Relaxed surfaces of SnMg6Pt3 (P4/mmm)

Miller indices refer to the conventional cell with roughly a = 3.2 Å, c = 17.4 Å. A slab's termination, or an adsorbate's site, needn't be the most stable one. Unless it was free, the lattice is the bulk crystal's, which may come from another functional.

A (001) slab (6 Mg, 3 Pt and 1 Sn atoms), relaxed in r2SCAN with the first 4 atoms held:
10
Lattice="3.3299 0 0 0 3.3299 0 0 0 28.4225" pbc="T T F"
Mg 1.665 1.665 12.025
Mg 0 0 13.841
Pt 1.665 1.665 15.235
Mg 0 0 16.629
Sn 0 0 7.276
Mg 1.665 1.665 9.212
Pt 0 0 10.651
Mg 1.665 1.665 18.461
Pt 0 0 19.855
Mg 1.665 1.665 21.258
